Relaxed point defects in Ba2NiZn (R3m)

Each is one defect in a periodic cell, named by the atoms that it adds and removes. Nearby atoms may have rearranged, and its site needn't be the most stable one. Unless it was free, the lattice is the bulk crystal's, which may come from another functional.

One Ba vacancy (Ba23Ni12Zn12, net moment 0.3 μB), relaxed in r2SCAN+rVV10:
47
Lattice="-4.3629 -10.0757 8.4164 -4.3629 12.5947 -16.8329 2.1815 -21.4109 8.4164" pbc="T T T"
Ba -4.317 4.999 -12.553
Ba -2.197 -1.265 -8.43
Ba -4.38 2.533 -8.412
Ba -6.618 -1.289 -8.315
Ni -2.17 -6.265 -6.43
Zn -4.196 -7.577 -6.264
Zn -2.182 -3.786 -6.309
Ni -4.35 -2.5 -6.308
Zn -4.383 0.026 -6.322
Ni -2.185 1.269 -6.306
Ni -6.515 1.368 -6.323
Zn -2.238 3.776 -6.255
Zn -6.447 -3.854 -6.228
Zn -2.169 -9.203 -5.35
Ba -6.776 -1.046 -4.366
Ba -4.111 -12.401 -4.326
Ba -6.331 -8.84 -4.161
Ba -2.259 -1.258 -4.175
Ba -4.275 -5.096 -4.126
Ba -4.375 -15.114 -0.035
Ba -2.175 -11.35 0.025
Ba -4.374 -7.553 0.017
Ba -6.527 -3.774 0.006
Ba 0.004 -7.613 0.057
Ba -2.072 -3.772 0.163
Zn -4.501 -17.636 2.124
Zn -2.211 -13.899 2.148
Ni -4.363 -12.607 2.122
Ni -0.027 -12.645 2.133
Zn -4.375 -10.088 2.14
Ni -2.17 -8.88 2.117
Ni 0.027 -5.43 2.146
Ni -4.389 -5.065 2.13
Ni -2.277 -16.412 2.157
Zn 0.05 -10.127 2.177
Zn -2.23 -6.367 2.174
Ba -2.378 -18.898 4.24
Ba -4.43 -15.181 4.269
Ba 0.02 -15.111 4.266
Ba -2.176 -11.372 4.272
Ba -4.396 -7.546 4.274
Ba -4.346 -10.192 8.342
Ba 0.005 -17.676 8.409
Ba -2.139 -21.439 8.465
Ni -0.02 -22.584 10.542
Zn -2.165 -23.94 10.562
Ni -2.064 -18.964 10.602

One Ni vacancy (Ba24Ni11Zn12, net moment 0.4 μB), relaxed in r2SCAN+rVV10:
47
Lattice="-4.3629 -10.0757 8.4164 -4.3629 12.5947 -16.8329 2.1815 -21.4109 8.4164" pbc="T T T"
Zn -4.364 10.087 -14.692
Ba -4.333 5.055 -12.6
Ba -2.237 -1.292 -8.456
Ba -4.355 -5.052 -8.412
Ba -6.553 -1.246 -8.412
Ba -8.719 2.523 -8.421
Ba -4.377 2.527 -8.436
Zn -4.354 -7.563 -6.275
Ni -2.181 -6.305 -6.291
Zn -6.513 -3.76 -6.271
Zn -2.181 -3.795 -6.284
Ni -4.344 -2.508 -6.297
Zn -4.377 0.008 -6.284
Ni -6.55 1.264 -6.291
Ni -2.216 1.286 -6.301
Zn -2.207 3.789 -6.293
Ba -4.354 -12.557 -4.09
Ba -6.508 -8.828 -4.09
Ba -2.174 -8.812 -4.143
Ba -4.35 -5.05 -4.137
Ba -2.238 -1.292 -4.113
Ba -6.548 -1.242 -4.137
Ba -4.363 -15.13 -0.02
Ba -6.535 -3.773 -0.012
Ba -2.183 -3.74 -0.017
Ba -2.185 -11.338 0.059
Ba -4.367 -7.559 0.059
Zn -4.371 -17.637 2.13
Ni -2.199 -16.383 2.112
Zn -2.185 -13.882 2.123
Ni -4.357 -12.638 2.116
Ni -0.011 -12.622 2.129
Zn -4.569 -10.194 2.142
Zn 0.181 -10.166 2.148
Zn -2.169 -6.095 2.148
Ni -4.392 -5.034 2.129
Ni 0.046 -5.022 2.141
Ba -2.189 -11.359 4.224
Ba -4.387 -7.552 4.224
Ba -2.187 -18.881 4.26
Ba -4.356 -15.123 4.26
Ba 0 -15.114 4.267
Ba -2.149 -21.431 8.399
Ba -4.328 -17.612 8.459
Ni 0.005 -22.668 10.55
Zn -2.177 -23.927 10.568
Ni -2.145 -18.86 10.557

One Zn vacancy (Ba24Ni12Zn11), relaxed in r2SCAN+rVV10:
47
Lattice="-4.3629 -10.0757 8.4164 -4.3629 12.5947 -16.8329 2.1815 -21.4109 8.4164" pbc="T T T"
Zn -4.422 10.003 -14.697
Ba -4.387 5.024 -12.549
Ba -4.429 2.573 -8.266
Zn -4.456 -7.572 -6.281
Ni -2.482 -6.121 -6.297
Zn -6.577 -3.797 -6.29
Zn -2.199 -3.694 -6.279
Ni -4.389 -2.534 -6.303
Zn -4.298 -0.057 -6.279
Ni -6.542 0.911 -6.297
Ni -2.154 1.26 -6.276
Zn -2.083 3.765 -6.271
Ba -2.119 -8.78 -4.283
Ba -4.38 -5.028 -4.164
Ba -6.544 -1.279 -4.164
Ba -4.373 -12.613 -4.129
Ba -6.565 -8.816 -4.129
Ba -2.162 -1.249 -4.107
Ba -6.522 -11.322 -0.01
Ba -2.188 -11.324 -0.016
Ba -4.356 -7.569 -0.016
Ba -0.017 -7.566 -0.017
Ba -2.176 -3.787 -0.027
Ba -6.441 -18.833 0.181
Ba -4.35 -15.198 0.15
Ni -1.861 -16.188 2.127
Zn -2.144 -13.762 2.146
Ni -4.349 -12.571 2.141
Ni 0.04 -12.565 2.127
Zn -0.025 -10.079 2.137
Ni -2.19 -8.821 2.142
Zn -2.197 -6.317 2.137
Ni -0.033 -5.086 2.123
Ni -4.317 -5.018 2.127
Zn -4.352 -10.069 2.152
Ba -2.277 -18.831 4.103
Ba -4.358 -15.227 4.103
Ba 0.019 -15.103 4.266
Ba -2.191 -11.327 4.313
Ba -4.361 -7.569 4.313
Ba -4.343 -25.178 8.418
Ba -2.186 -21.402 8.39
Ba -0.01 -17.629 8.409
Ba -2.183 -13.865 8.409
Zn -2.167 -23.921 10.547
Ni 0 -22.671 10.535
Ni -2.24 -18.897 10.54
